Relaxed structures from a DFT study of these cases:
- a single Mo adatom on Cu(111)
- a 2-atom Mo cluster on Cu(111)
- a 3-atom Mo cluster on Cu(111)
- a 4-atom Mo cluster on Cu(111)
- a 5-atom Mo cluster on Cu(111)
- a 6-atom Mo cluster on Cu(111)

They can include metastable forms and reference structures, such as a clean host or a free molecule. Learned potentials proposed many of the starting structures, and made any amorphous part.

A slab (Cu64Mo5), relaxed in RPBE with the first 32 atoms held:
69
Lattice="10.3891 0 0 5.1946 8.9972 0 0 0 25.4805" pbc="T T F"
Cu 1.299 0.75 2.063
Cu 3.896 0.75 2.063
Cu 6.493 0.75 2.063
Cu 9.091 0.75 2.063
Cu 2.598 2.999 2.063
Cu 5.194 2.999 2.063
Cu 7.792 2.999 2.063
Cu 10.389 2.999 2.063
Cu 3.896 5.249 2.063
Cu 6.493 5.249 2.063
Cu 9.091 5.249 2.063
Cu 11.688 5.249 2.063
Cu 5.194 7.498 2.063
Cu 7.792 7.498 2.063
Cu 10.389 7.498 2.063
Cu 12.987 7.498 2.063
Cu 2.598 1.5 4.184
Cu 5.194 1.5 4.184
Cu 7.792 1.5 4.184
Cu 10.389 1.5 4.184
Cu 3.896 3.749 4.184
Cu 6.493 3.749 4.184
Cu 9.091 3.749 4.184
Cu 11.688 3.749 4.184
Cu 5.194 5.998 4.184
Cu 7.792 5.998 4.184
Cu 10.389 5.998 4.184
Cu 12.987 5.998 4.184
Cu 6.493 8.248 4.184
Cu 9.091 8.248 4.184
Cu 11.688 8.248 4.184
Cu 14.286 8.248 4.184
Cu 3.875 2.247 6.245
Cu 6.514 2.221 6.242
Cu 5.214 4.51 6.215
Cu 12.974 4.481 6.246
Cu 14.271 6.782 6.241
Cu 5.208 0.008 6.304
Cu 10.382 0.009 6.279
Cu 9.096 2.239 6.279
Cu 11.686 2.248 6.298
Cu 7.787 4.497 6.289
Cu 10.383 4.497 6.272
Cu 6.489 6.744 6.29
Cu 9.094 6.75 6.298
Cu 11.702 6.755 6.305
Cu 7.787 8.992 6.271
Cu 12.965 8.986 6.369
Cu 5.214 3.003 8.191
Cu 3.906 5.267 8.19
Cu 1.298 0.746 8.391
Cu 3.879 0.726 8.364
Cu 9.086 0.747 8.422
Cu 7.832 2.991 8.364
Cu 10.387 3 8.391
Cu 11.66 5.245 8.367
Cu 9.104 5.252 8.395
Cu 5.207 7.535 8.367
Cu 7.801 7.506 8.395
Cu 10.416 7.513 8.409
Cu 2.582 2.989 8.468
Cu 6.533 5.269 8.462
Cu 6.468 0.799 8.604
Cu 13.015 7.454 8.6
Mo 4.335 2.304 10.53
Mo 6.252 3.423 10.532
Mo 2.873 4.837 10.532
Mo 4.801 5.936 10.533
Mo 4.551 4.117 12.245

A slab (Cu64Mo5), relaxed in PBEsol with the first 32 atoms held:
69
Lattice="10.08 0 0 5.04 8.7295 0 0 0 24.7222" pbc="T T F"
Cu 1.26 0.728 2.002
Cu 3.78 0.728 2.002
Cu 6.3 0.728 2.002
Cu 8.82 0.728 2.002
Cu 2.52 2.91 2.002
Cu 5.04 2.91 2.002
Cu 7.56 2.91 2.002
Cu 10.08 2.91 2.002
Cu 3.78 5.093 2.002
Cu 6.3 5.093 2.002
Cu 8.82 5.093 2.002
Cu 11.34 5.093 2.002
Cu 5.04 7.275 2.002
Cu 7.56 7.275 2.002
Cu 10.08 7.275 2.002
Cu 12.6 7.275 2.002
Cu 2.52 1.455 4.06
Cu 5.04 1.455 4.06
Cu 7.56 1.455 4.06
Cu 10.08 1.455 4.06
Cu 3.78 3.637 4.06
Cu 6.3 3.637 4.06
Cu 8.82 3.637 4.06
Cu 11.34 3.637 4.06
Cu 5.04 5.819 4.06
Cu 7.56 5.819 4.06
Cu 10.08 5.819 4.06
Cu 12.6 5.819 4.06
Cu 6.3 8.002 4.06
Cu 8.82 8.002 4.06
Cu 11.34 8.002 4.06
Cu 13.861 8.002 4.06
Cu 5.064 4.379 6.028
Cu 5.055 0.006 6.122
Cu 10.075 0.014 6.097
Cu 1.259 2.182 6.12
Cu 3.757 2.179 6.065
Cu 6.322 2.152 6.064
Cu 8.829 2.171 6.097
Cu 12.586 4.347 6.064
Cu 7.557 4.364 6.108
Cu 10.07 4.362 6.091
Cu 6.298 6.545 6.108
Cu 8.823 6.549 6.12
Cu 11.353 6.557 6.122
Cu 13.845 6.582 6.064
Cu 7.553 8.722 6.091
Cu 12.581 8.719 6.189
Cu 5.055 2.922 7.948
Cu 3.798 5.1 7.948
Cu 3.763 0.696 8.113
Cu 7.607 2.898 8.114
Cu 11.305 5.093 8.114
Cu 5.054 7.321 8.114
Cu 1.263 0.727 8.156
Cu 8.818 0.726 8.183
Cu 2.504 2.9 8.228
Cu 10.081 2.912 8.156
Cu 6.343 5.116 8.215
Cu 8.832 5.096 8.162
Cu 7.569 7.283 8.162
Cu 10.106 7.29 8.171
Cu 6.276 0.776 8.352
Cu 12.63 7.23 8.352
Mo 4.201 2.191 10.207
Mo 6.113 3.315 10.21
Mo 2.74 4.721 10.207
Mo 4.67 5.816 10.21
Mo 4.413 4.001 11.862

A slab (Cu64Mo6), relaxed in r2SCAN+rVV10 with the first 32 atoms held:
70
Lattice="10.0709 0 0 5.0354 8.7217 0 0 0 24.7" pbc="T T F"
Cu 1.259 0.727 2
Cu 3.777 0.727 2
Cu 6.294 0.727 2
Cu 8.812 0.727 2
Cu 2.518 2.907 2
Cu 5.035 2.907 2
Cu 7.553 2.907 2
Cu 10.071 2.907 2
Cu 3.777 5.088 2
Cu 6.294 5.088 2
Cu 8.812 5.088 2
Cu 11.33 5.088 2
Cu 5.035 7.268 2
Cu 7.553 7.268 2
Cu 10.071 7.268 2
Cu 12.589 7.268 2
Cu 2.518 1.454 4.056
Cu 5.035 1.454 4.056
Cu 7.553 1.454 4.056
Cu 10.071 1.454 4.056
Cu 3.777 3.634 4.056
Cu 6.294 3.634 4.056
Cu 8.812 3.634 4.056
Cu 11.33 3.634 4.056
Cu 5.035 5.814 4.056
Cu 7.553 5.814 4.056
Cu 10.071 5.814 4.056
Cu 12.589 5.814 4.056
Cu 6.294 7.995 4.056
Cu 8.812 7.995 4.056
Cu 11.33 7.995 4.056
Cu 13.848 7.995 4.056
Cu 7.557 0.005 6.067
Cu 1.276 2.182 6.088
Cu 3.784 2.186 6.098
Cu 6.297 2.206 6.06
Cu 8.828 2.174 6.075
Cu 2.528 4.366 6.122
Cu 5.043 4.375 6.129
Cu 7.561 4.376 6.099
Cu 10.075 4.364 6.105
Cu 6.315 6.521 6.097
Cu 11.322 6.543 6.106
Cu 13.846 6.545 6.091
Cu 8.825 6.551 6.142
Cu 5.052 8.712 6.067
Cu 7.544 8.711 6.085
Cu 10.067 8.718 6.078
Cu 6.295 0.766 8.042
Cu 3.733 0.721 8.102
Cu 8.848 0.675 8.084
Cu 1.282 0.752 8.142
Cu 7.629 2.935 8.079
Cu 10.118 2.924 8.137
Cu 5.1 7.215 8.082
Cu 12.559 7.258 8.127
Cu 2.538 2.921 8.164
Cu 5.014 2.92 8.16
Cu 3.783 5.103 8.196
Cu 8.839 5.118 8.181
Cu 11.335 5.093 8.162
Cu 7.558 7.277 8.187
Cu 10.081 7.324 8.229
Cu 6.312 5.042 8.252
Mo 7.394 0.193 10.303
Mo 5.091 1.202 10.297
Mo 8.858 2.036 10.273
Mo 13.895 6.895 10.328
Mo 5.149 8.583 10.317
Mo 6.445 2.864 10.356

A slab (Cu64Mo6, net moment 0.1 μB), relaxed in r2SCAN+rVV10 with the first 32 atoms held:
70
Lattice="10.0709 0 0 5.0354 8.7217 0 0 0 24.7" pbc="T T F"
Cu 1.259 0.727 2
Cu 3.777 0.727 2
Cu 6.294 0.727 2
Cu 8.812 0.727 2
Cu 2.518 2.907 2
Cu 5.035 2.907 2
Cu 7.553 2.907 2
Cu 10.071 2.907 2
Cu 3.777 5.088 2
Cu 6.294 5.088 2
Cu 8.812 5.088 2
Cu 11.33 5.088 2
Cu 5.035 7.268 2
Cu 7.553 7.268 2
Cu 10.071 7.268 2
Cu 12.589 7.268 2
Cu 2.518 1.454 4.056
Cu 5.035 1.454 4.056
Cu 7.553 1.454 4.056
Cu 10.071 1.454 4.056
Cu 3.777 3.634 4.056
Cu 6.294 3.634 4.056
Cu 8.812 3.634 4.056
Cu 11.33 3.634 4.056
Cu 5.035 5.814 4.056
Cu 7.553 5.814 4.056
Cu 10.071 5.814 4.056
Cu 12.589 5.814 4.056
Cu 6.294 7.995 4.056
Cu 8.812 7.995 4.056
Cu 11.33 7.995 4.056
Cu 13.848 7.995 4.056
Cu 2.542 0.003 6.077
Cu 5.055 0.013 6.147
Cu 7.553 0.005 6.086
Cu 6.287 2.176 6.105
Cu 8.813 2.201 6.065
Cu 11.321 2.182 6.107
Cu 12.57 4.343 6.092
Cu 5.047 4.359 6.098
Cu 7.56 4.379 6.08
Cu 10.071 4.368 6.102
Cu 6.3 6.546 6.082
Cu 8.822 6.545 6.103
Cu 11.327 6.539 6.096
Cu 13.833 6.53 6.064
Cu 5.042 8.707 6.057
Cu 3.764 2.197 6.151
Cu 8.849 0.762 8.037
Cu 1.319 0.698 8.078
Cu 7.515 2.967 8.094
Cu 3.746 5.015 8.07
Cu 6.318 5.098 8.148
Cu 4.992 7.226 8.083
Cu 7.582 7.262 8.147
Cu 12.541 7.3 8.119
Cu 3.807 0.735 8.186
Cu 6.348 0.765 8.249
Cu 5.035 2.92 8.202
Cu 10.037 2.956 8.162
Cu 8.813 5.106 8.153
Cu 11.319 5.098 8.177
Cu 10.069 7.277 8.168
Cu 2.456 2.893 8.265
Mo 8.525 1.989 10.29
Mo 4.939 5.666 10.311
Mo 12.876 5.942 10.306
Mo 6.137 7.911 10.274
Mo 13.864 8.232 10.301
Mo 10.652 1.669 10.353

A slab (Cu64Mo6, net moment 1.1 μB), relaxed in r2SCAN+rVV10 with the first 32 atoms held:
70
Lattice="10.0709 0 0 5.0354 8.7217 0 0 0 24.7" pbc="T T F"
Cu 1.259 0.727 2
Cu 3.777 0.727 2
Cu 6.294 0.727 2
Cu 8.812 0.727 2
Cu 2.518 2.907 2
Cu 5.035 2.907 2
Cu 7.553 2.907 2
Cu 10.071 2.907 2
Cu 3.777 5.088 2
Cu 6.294 5.088 2
Cu 8.812 5.088 2
Cu 11.33 5.088 2
Cu 5.035 7.268 2
Cu 7.553 7.268 2
Cu 10.071 7.268 2
Cu 12.589 7.268 2
Cu 2.518 1.454 4.056
Cu 5.035 1.454 4.056
Cu 7.553 1.454 4.056
Cu 10.071 1.454 4.056
Cu 3.777 3.634 4.056
Cu 6.294 3.634 4.056
Cu 8.812 3.634 4.056
Cu 11.33 3.634 4.056
Cu 5.035 5.814 4.056
Cu 7.553 5.814 4.056
Cu 10.071 5.814 4.056
Cu 12.589 5.814 4.056
Cu 6.294 7.995 4.056
Cu 8.812 7.995 4.056
Cu 11.33 7.995 4.056
Cu 13.848 7.995 4.056
Cu 1.276 2.19 6.03
Cu 7.575 0.013 6.109
Cu 10.058 0.003 6.092
Cu 3.774 2.17 6.115
Cu 6.28 2.178 6.081
Cu 8.809 2.168 6.092
Cu 5.032 4.359 6.133
Cu 7.548 4.362 6.098
Cu 10.065 4.392 6.068
Cu 12.579 4.364 6.115
Cu 6.292 6.536 6.098
Cu 8.801 6.535 6.112
Cu 11.319 6.543 6.098
Cu 13.838 6.53 6.081
Cu 7.578 8.7 6.068
Cu 10.067 8.711 6.097
Cu 1.343 0.754 7.992
Cu 10.136 2.966 7.992
Cu 6.268 0.686 8.108
Cu 7.504 2.907 8.104
Cu 5.013 7.226 8.103
Cu 12.54 7.268 8.11
Cu 3.788 0.716 8.203
Cu 2.556 2.93 8.175
Cu 5.033 2.892 8.185
Cu 3.762 5.094 8.185
Cu 6.291 5.086 8.19
Cu 8.792 5.074 8.192
Cu 11.326 5.104 8.202
Cu 10.037 7.249 8.165
Cu 7.532 7.257 8.191
Cu 8.903 0.778 8.318
Mo 8.961 3.058 10.235
Mo 5.878 8.41 10.235
Mo 11.065 2.027 10.263
Mo 7.35 1.359 10.382
Mo 13.674 7.857 10.383
Mo 9.141 0.912 11.877

A slab (Cu64Mo6, net moment 1.1 μB), relaxed in r2SCAN+rVV10 with the first 32 atoms held:
70
Lattice="10.0709 0 0 5.0354 8.7217 0 0 0 24.7" pbc="T T F"
Cu 1.259 0.727 2
Cu 3.777 0.727 2
Cu 6.294 0.727 2
Cu 8.812 0.727 2
Cu 2.518 2.907 2
Cu 5.035 2.907 2
Cu 7.553 2.907 2
Cu 10.071 2.907 2
Cu 3.777 5.088 2
Cu 6.294 5.088 2
Cu 8.812 5.088 2
Cu 11.33 5.088 2
Cu 5.035 7.268 2
Cu 7.553 7.268 2
Cu 10.071 7.268 2
Cu 12.589 7.268 2
Cu 2.518 1.454 4.056
Cu 5.035 1.454 4.056
Cu 7.553 1.454 4.056
Cu 10.071 1.454 4.056
Cu 3.777 3.634 4.056
Cu 6.294 3.634 4.056
Cu 8.812 3.634 4.056
Cu 11.33 3.634 4.056
Cu 5.035 5.814 4.056
Cu 7.553 5.814 4.056
Cu 10.071 5.814 4.056
Cu 12.589 5.814 4.056
Cu 6.294 7.995 4.056
Cu 8.812 7.995 4.056
Cu 11.33 7.995 4.056
Cu 13.848 7.995 4.056
Cu 2.521 4.342 6.029
Cu 0.008 0.015 6.08
Cu 2.521 0.005 6.132
Cu 5.034 0.015 6.08
Cu 3.786 2.188 6.115
Cu 6.304 2.189 6.1
Cu 8.805 2.191 6.098
Cu 11.324 2.189 6.116
Cu 5.067 4.351 6.07
Cu 7.551 4.374 6.113
Cu 10.04 4.351 6.065
Cu 6.297 6.548 6.101
Cu 8.807 6.546 6.094
Cu 11.34 6.551 6.09
Cu 13.839 6.552 6.096
Cu 12.591 8.696 6.111
Cu 3.797 5.003 7.995
Cu 11.311 5.001 7.985
Cu 6.326 0.767 8.115
Cu 8.798 0.773 8.105
Cu 5.055 7.318 8.109
Cu 10.042 7.307 8.095
Cu 1.252 0.739 8.184
Cu 3.795 0.738 8.186
Cu 2.522 2.864 8.176
Cu 5.055 2.902 8.201
Cu 10.058 2.905 8.205
Cu 7.556 2.951 8.171
Cu 6.289 5.118 8.196
Cu 8.811 5.111 8.186
Cu 7.552 7.274 8.19
Cu 12.577 7.157 8.328
Mo 4.428 6.001 10.237
Mo 10.606 5.951 10.226
Mo 12.568 4.676 10.261
Mo 11.235 8.203 10.385
Mo 13.809 8.24 10.388
Mo 12.541 6.905 11.879

A slab (Cu64Mo6, net moment 0.7 μB), relaxed in r2SCAN+rVV10 with the first 32 atoms held:
70
Lattice="10.0709 0 0 5.0354 8.7217 0 0 0 24.7" pbc="T T F"
Cu 1.259 0.727 2
Cu 3.777 0.727 2
Cu 6.294 0.727 2
Cu 8.812 0.727 2
Cu 2.518 2.907 2
Cu 5.035 2.907 2
Cu 7.553 2.907 2
Cu 10.071 2.907 2
Cu 3.777 5.088 2
Cu 6.294 5.088 2
Cu 8.812 5.088 2
Cu 11.33 5.088 2
Cu 5.035 7.268 2
Cu 7.553 7.268 2
Cu 10.071 7.268 2
Cu 12.589 7.268 2
Cu 2.518 1.454 4.056
Cu 5.035 1.454 4.056
Cu 7.553 1.454 4.056
Cu 10.071 1.454 4.056
Cu 3.777 3.634 4.056
Cu 6.294 3.634 4.056
Cu 8.812 3.634 4.056
Cu 11.33 3.634 4.056
Cu 5.035 5.814 4.056
Cu 7.553 5.814 4.056
Cu 10.071 5.814 4.056
Cu 12.589 5.814 4.056
Cu 6.294 7.995 4.056
Cu 8.812 7.995 4.056
Cu 11.33 7.995 4.056
Cu 13.848 7.995 4.056
Cu 2.53 4.347 6.024
Cu 3.809 6.539 6.043
Cu 0.047 0.01 6.091
Cu 5.003 0.015 6.072
Cu 7.512 0.023 6.055
Cu 1.258 2.173 6.113
Cu 3.763 2.184 6.09
Cu 6.281 2.198 6.091
Cu 7.572 4.346 6.128
Cu 5.053 4.377 6.115
Cu 11.294 6.55 6.061
Cu 7.561 8.703 6.134
Cu 8.831 2.149 6.181
Cu 10.072 4.356 6.155
Cu 6.296 6.534 6.15
Cu 8.826 6.524 6.17
Cu 12.56 5.804 7.93
Cu 5.005 1.475 8.122
Cu 3.823 3.624 8.147
Cu 11.466 3.624 8.094
Cu 11.195 7.985 8.083
Cu 2.598 1.41 8.191
Cu 7.456 1.532 8.165
Cu 6.289 3.656 8.19
Cu 8.796 3.662 8.246
Cu 7.585 5.79 8.195
Cu 6.377 7.93 8.248
Cu 8.816 7.955 8.235
Mo 13.808 8.021 8.189
Cu 5.045 5.762 8.316
Cu 10.129 5.747 8.466
Mo 10.108 1.431 8.568
Cu 6.188 0.664 10.043
Cu 10.361 3.558 10.169
Mo 12.765 4.859 10.196
Mo 12.183 6.938 10.276
Mo 4.56 7.733 10.345
Mo 8.73 1.207 10.434

A slab (Cu64Mo6), relaxed in RPBE with the first 32 atoms held:
70
Lattice="10.3891 0 0 5.1946 8.9972 0 0 0 25.4805" pbc="T T F"
Cu 1.299 0.75 2.063
Cu 3.896 0.75 2.063
Cu 6.493 0.75 2.063
Cu 9.091 0.75 2.063
Cu 2.598 2.999 2.063
Cu 5.194 2.999 2.063
Cu 7.792 2.999 2.063
Cu 10.389 2.999 2.063
Cu 3.896 5.249 2.063
Cu 6.493 5.249 2.063
Cu 9.091 5.249 2.063
Cu 11.688 5.249 2.063
Cu 5.194 7.498 2.063
Cu 7.792 7.498 2.063
Cu 10.389 7.498 2.063
Cu 12.987 7.498 2.063
Cu 2.598 1.5 4.184
Cu 5.194 1.5 4.184
Cu 7.792 1.5 4.184
Cu 10.389 1.5 4.184
Cu 3.896 3.749 4.184
Cu 6.493 3.749 4.184
Cu 9.091 3.749 4.184
Cu 11.688 3.749 4.184
Cu 5.194 5.998 4.184
Cu 7.792 5.998 4.184
Cu 10.389 5.998 4.184
Cu 12.987 5.998 4.184
Cu 6.493 8.248 4.184
Cu 9.091 8.248 4.184
Cu 11.688 8.248 4.184
Cu 14.286 8.248 4.184
Cu 6.49 2.272 6.249
Cu 7.792 0.003 6.253
Cu 1.308 2.245 6.276
Cu 9.099 2.238 6.26
Cu 3.903 2.253 6.287
Cu 2.607 4.504 6.303
Cu 5.195 4.504 6.324
Cu 7.795 4.509 6.283
Cu 10.39 4.494 6.289
Cu 6.505 6.723 6.289
Cu 9.099 6.755 6.32
Cu 11.679 6.751 6.289
Cu 14.283 6.751 6.281
Cu 5.206 8.981 6.256
Cu 7.78 8.987 6.272
Cu 10.379 8.993 6.258
Cu 9.12 0.695 8.33
Cu 6.484 0.779 8.282
Cu 7.86 3.028 8.333
Cu 3.848 0.744 8.356
Cu 1.315 0.76 8.399
Cu 2.599 3.009 8.395
Cu 5.159 3.001 8.441
Cu 10.42 3.005 8.394
Cu 11.684 5.249 8.393
Cu 9.112 5.275 8.414
Cu 5.256 7.436 8.354
Cu 7.791 7.498 8.423
Cu 12.946 7.484 8.382
Cu 6.5 5.183 8.501
Cu 3.892 5.268 8.455
Cu 10.388 7.551 8.47
Mo 7.624 0.202 10.591
Mo 5.304 1.192 10.598
Mo 9.089 2.066 10.568
Mo 14.3 7.174 10.636
Mo 5.24 8.887 10.622
Mo 6.658 2.878 10.668

A slab (Cu64Mo6), relaxed in PBEsol with the first 32 atoms held:
70
Lattice="10.08 0 0 5.04 8.7295 0 0 0 24.7222" pbc="T T F"
Cu 1.26 0.728 2.002
Cu 3.78 0.728 2.002
Cu 6.3 0.728 2.002
Cu 8.82 0.728 2.002
Cu 2.52 2.91 2.002
Cu 5.04 2.91 2.002
Cu 7.56 2.91 2.002
Cu 10.08 2.91 2.002
Cu 3.78 5.093 2.002
Cu 6.3 5.093 2.002
Cu 8.82 5.093 2.002
Cu 11.34 5.093 2.002
Cu 5.04 7.275 2.002
Cu 7.56 7.275 2.002
Cu 10.08 7.275 2.002
Cu 12.6 7.275 2.002
Cu 2.52 1.455 4.06
Cu 5.04 1.455 4.06
Cu 7.56 1.455 4.06
Cu 10.08 1.455 4.06
Cu 3.78 3.637 4.06
Cu 6.3 3.637 4.06
Cu 8.82 3.637 4.06
Cu 11.34 3.637 4.06
Cu 5.04 5.819 4.06
Cu 7.56 5.819 4.06
Cu 10.08 5.819 4.06
Cu 12.6 5.819 4.06
Cu 6.3 8.002 4.06
Cu 8.82 8.002 4.06
Cu 11.34 8.002 4.06
Cu 13.861 8.002 4.06
Cu 1.269 2.182 6.093
Cu 3.781 2.186 6.099
Cu 6.298 2.207 6.065
Cu 8.83 2.172 6.08
Cu 2.522 4.368 6.125
Cu 5.043 4.372 6.138
Cu 7.564 4.382 6.102
Cu 10.076 4.364 6.113
Cu 6.319 6.522 6.103
Cu 11.322 6.545 6.112
Cu 13.854 6.543 6.093
Cu 5.051 8.714 6.069
Cu 7.544 8.715 6.085
Cu 10.072 8.724 6.085
Cu 12.599 8.727 6.066
Cu 8.832 6.56 6.154
Cu 6.313 0.769 8.041
Cu 1.268 0.746 8.143
Cu 3.718 0.716 8.096
Cu 8.843 0.665 8.086
Cu 7.631 2.951 8.081
Cu 5.099 7.211 8.082
Cu 12.561 7.247 8.125
Cu 2.523 2.918 8.162
Cu 5.001 2.904 8.177
Cu 10.112 2.918 8.155
Cu 3.775 5.092 8.203
Cu 8.839 5.128 8.186
Cu 11.33 5.089 8.171
Cu 7.556 7.279 8.2
Cu 6.302 5.035 8.268
Cu 10.089 7.345 8.272
Mo 7.377 0.116 10.308
Mo 5.093 1.066 10.266
Mo 8.817 1.996 10.268
Mo 6.436 2.761 10.337
Mo 13.898 6.869 10.299
Mo 5.119 8.593 10.297

A slab (Cu64Mo6, net moment 0.3 μB), relaxed in RPBE with the first 32 atoms held:
70
Lattice="10.3891 0 0 5.1946 8.9972 0 0 0 25.4805" pbc="T T F"
Cu 1.299 0.75 2.063
Cu 3.896 0.75 2.063
Cu 6.493 0.75 2.063
Cu 9.091 0.75 2.063
Cu 2.598 2.999 2.063
Cu 5.194 2.999 2.063
Cu 7.792 2.999 2.063
Cu 10.389 2.999 2.063
Cu 3.896 5.249 2.063
Cu 6.493 5.249 2.063
Cu 9.091 5.249 2.063
Cu 11.688 5.249 2.063
Cu 5.194 7.498 2.063
Cu 7.792 7.498 2.063
Cu 10.389 7.498 2.063
Cu 12.987 7.498 2.063
Cu 2.598 1.5 4.184
Cu 5.194 1.5 4.184
Cu 7.792 1.5 4.184
Cu 10.389 1.5 4.184
Cu 3.896 3.749 4.184
Cu 6.493 3.749 4.184
Cu 9.091 3.749 4.184
Cu 11.688 3.749 4.184
Cu 5.194 5.998 4.184
Cu 7.792 5.998 4.184
Cu 10.389 5.998 4.184
Cu 12.987 5.998 4.184
Cu 6.493 8.248 4.184
Cu 9.091 8.248 4.184
Cu 11.688 8.248 4.184
Cu 14.286 8.248 4.184
Cu 2.6 4.483 6.217
Cu 10.358 4.488 6.249
Cu 2.599 0.004 6.312
Cu 5.196 0.012 6.27
Cu 10.393 0.011 6.269
Cu 3.902 2.256 6.298
Cu 6.502 2.254 6.283
Cu 9.085 2.256 6.28
Cu 11.684 2.258 6.299
Cu 5.223 4.489 6.254
Cu 7.789 4.516 6.301
Cu 6.491 6.755 6.288
Cu 9.088 6.754 6.28
Cu 11.698 6.757 6.282
Cu 14.274 6.757 6.288
Cu 12.988 8.97 6.297
Cu 11.664 5.152 8.236
Cu 3.919 5.154 8.25
Cu 1.291 0.763 8.422
Cu 3.913 0.762 8.426
Cu 6.526 0.79 8.371
Cu 9.074 0.795 8.362
Cu 2.602 2.96 8.433
Cu 5.217 2.99 8.435
Cu 7.799 3.042 8.4
Cu 10.376 2.994 8.443
Cu 9.094 5.276 8.442
Cu 7.789 7.505 8.426
Cu 10.355 7.539 8.356
Cu 5.215 7.55 8.372
Cu 6.48 5.28 8.45
Cu 12.973 7.38 8.594
Mo 4.508 6.227 10.538
Mo 10.994 6.169 10.524
Mo 12.962 4.869 10.564
Mo 11.631 8.429 10.683
Mo 14.204 8.468 10.69
Mo 12.933 7.081 12.209

A slab (Cu64Mo6), relaxed in PBEsol with the first 32 atoms held:
70
Lattice="10.08 0 0 5.04 8.7295 0 0 0 24.7222" pbc="T T F"
Cu 1.26 0.728 2.002
Cu 3.78 0.728 2.002
Cu 6.3 0.728 2.002
Cu 8.82 0.728 2.002
Cu 2.52 2.91 2.002
Cu 5.04 2.91 2.002
Cu 7.56 2.91 2.002
Cu 10.08 2.91 2.002
Cu 3.78 5.093 2.002
Cu 6.3 5.093 2.002
Cu 8.82 5.093 2.002
Cu 11.34 5.093 2.002
Cu 5.04 7.275 2.002
Cu 7.56 7.275 2.002
Cu 10.08 7.275 2.002
Cu 12.6 7.275 2.002
Cu 2.52 1.455 4.06
Cu 5.04 1.455 4.06
Cu 7.56 1.455 4.06
Cu 10.08 1.455 4.06
Cu 3.78 3.637 4.06
Cu 6.3 3.637 4.06
Cu 8.82 3.637 4.06
Cu 11.34 3.637 4.06
Cu 5.04 5.819 4.06
Cu 7.56 5.819 4.06
Cu 10.08 5.819 4.06
Cu 12.6 5.819 4.06
Cu 6.3 8.002 4.06
Cu 8.82 8.002 4.06
Cu 11.34 8.002 4.06
Cu 13.861 8.002 4.06
Cu 2.52 4.343 6.032
Cu 2.52 0.004 6.136
Cu 5.038 0.014 6.086
Cu 10.083 0.014 6.087
Cu 3.788 2.188 6.119
Cu 6.307 2.192 6.104
Cu 8.813 2.192 6.104
Cu 11.332 2.188 6.12
Cu 5.071 4.353 6.07
Cu 7.56 4.378 6.119
Cu 10.049 4.354 6.071
Cu 6.304 6.553 6.102
Cu 8.817 6.552 6.104
Cu 11.348 6.557 6.097
Cu 13.852 6.557 6.097
Cu 12.6 8.705 6.117
Cu 3.797 5.002 7.992
Cu 11.323 5.002 7.992
Cu 6.323 0.776 8.118
Cu 8.798 0.777 8.118
Cu 5.066 7.32 8.111
Cu 10.055 7.319 8.112
Cu 1.247 0.736 8.191
Cu 3.793 0.735 8.19
Cu 2.52 2.861 8.178
Cu 5.053 2.906 8.211
Cu 10.067 2.907 8.211
Cu 7.56 2.954 8.17
Cu 6.288 5.117 8.192
Cu 8.826 5.118 8.2
Cu 7.56 7.276 8.193
Cu 12.601 7.164 8.316
Mo 4.45 5.978 10.223
Mo 10.668 5.974 10.224
Mo 12.6 4.648 10.252
Mo 11.343 8.215 10.361
Mo 13.852 8.218 10.359
Mo 12.6 6.803 11.855
